Relaxed structures: Fm-3m Ag(100) on I4/mmm Ba2ZrO4(001)

2 cells of Ag(100) on 1 of Ba2ZrO4(001), with [010] along [010]; the film is strained by +2.4% and +2.4% in the plane and −3.4% along its normal. The learned potential PET-MAD placed the film on the substrate, for up to three pairs of terminations. DFT then relaxed up to 6 Å on each side of the interface, with the rest of the substrate held and the rest of the film rigid, and the same atoms of each slab alone.

The interface (12 Ag, 6 Ba, 12 O and 3 Zr atoms), relaxed in r2SCAN+rVV10:
33
Lattice="4.1816 0 0 0 4.1816 0 0 0 43.2" pbc="T T F"
O 4.17 0.004 6.522
Ba 2.094 2.093 6.64
Zr 4.179 0.002 8.586
O 4.175 2.093 8.592
O 2.086 4.179 8.59
Ba 2.088 2.091 10.595
O 4.176 0.008 10.736
O 2.091 2.091 13.2
Ba 0 0 13.336
O 2.091 0 15.318
O 0 2.091 15.318
Zr 2.091 2.091 15.318
Ba 0 0 17.301
O 2.091 2.091 17.437
O 0.005 4.181 19.908
Ba 2.094 2.089 20.043
O 0.005 2.089 22.026
Zr 0.004 4.18 22.035
O 2.096 4.179 22.026
Ba 2.093 2.088 23.982
O 0.008 0.001 24.119
Ag 0.012 0.008 26.617
Ag 2.109 2.1 27.082
Ag 2.107 0.009 28.849
Ag 0.018 2.099 28.848
Ag 0.018 0.008 30.794
Ag 2.109 2.1 30.799
Ag 2.11 0.008 32.784
Ag 0.019 2.099 32.784
Ag 0.015 0.007 34.767
Ag 2.106 2.098 34.767
Ag 2.105 0.009 36.698
Ag 0.014 2.1 36.698

The slab of I4/mmm Ba2ZrO4(001) alone (6 Ba, 12 O and 3 Zr atoms), relaxed in r2SCAN+rVV10:
21
Lattice="4.1816 0 0 0 4.1816 0 0 0 30.72" pbc="T T F"
O 4.17 0.004 6.564
Ba 2.094 2.093 6.682
Zr 4.179 0.002 8.628
O 4.175 2.093 8.633
O 2.086 4.179 8.631
Ba 2.088 2.091 10.636
O 4.176 0.008 10.778
O 2.091 2.091 13.241
Ba 0 0 13.377
O 2.091 0 15.36
O 0 2.091 15.36
Zr 2.091 2.091 15.36
Ba 0 0 17.342
O 2.091 2.091 17.478
O 0.002 0.002 19.954
Ba 2.093 2.085 20.083
O 0 2.088 22.093
Zr 0.002 4.179 22.096
O 2.092 4.177 22.093
Ba 2.095 2.094 24.044
O 4.18 4.173 24.161

The strained slab of Fm-3m Ag(100) alone (12 Ag atoms), relaxed in r2SCAN+rVV10:
12
Lattice="4.1816 0 0 0 4.1816 0 0 0 23.04" pbc="T T F"
Ag 0.021 0.009 6.635
Ag 2.112 2.1 6.635
Ag 2.113 0.009 8.574
Ag 0.022 2.099 8.574
Ag 0.023 0.008 10.521
Ag 2.113 2.099 10.521
Ag 2.114 0.008 12.505
Ag 0.023 2.099 12.505
Ag 0.02 0.007 14.487
Ag 2.111 2.098 14.487
Ag 2.11 0.009 16.419
Ag 0.019 2.099 16.419
